Relaxed point defects in PtCuBe2 (P4/mmm)

Each is one defect in a periodic cell, named by the atoms that it adds and removes. Nearby atoms may have rearranged, and its site needn't be the most stable one. Unless it was free, the lattice is the bulk crystal's, which may come from another functional.

One interstitial H atom (Be8Cu4HPt4), relaxed in r2SCAN with the lattice free:
17
Lattice="-3.9106 -3.9106 0 -3.9106 3.9106 0.0001 3.9106 0.0001 -5.6329" pbc="T T T"
Pt 0.071 -3.812 -5.62
Cu -1.884 -1.857 -5.572
Pt 0.071 0.099 -5.62
Be 0.183 -1.857 -4.222
Be 2.026 -0.013 -4.222
Be -1.884 0.211 -4.222
H -1.884 2.054 -4.222
Be -0.041 2.054 -4.222
Cu -1.884 -1.857 -2.872
Pt -3.84 0.099 -2.824
Pt 0.071 0.099 -2.824
Cu -1.884 2.054 -2.57
Be -3.84 -1.857 -1.406
Be -5.795 0.099 -1.406
Be -1.884 0.099 -1.406
Be -3.84 2.054 -1.406
Cu -1.884 -1.857 -0.241
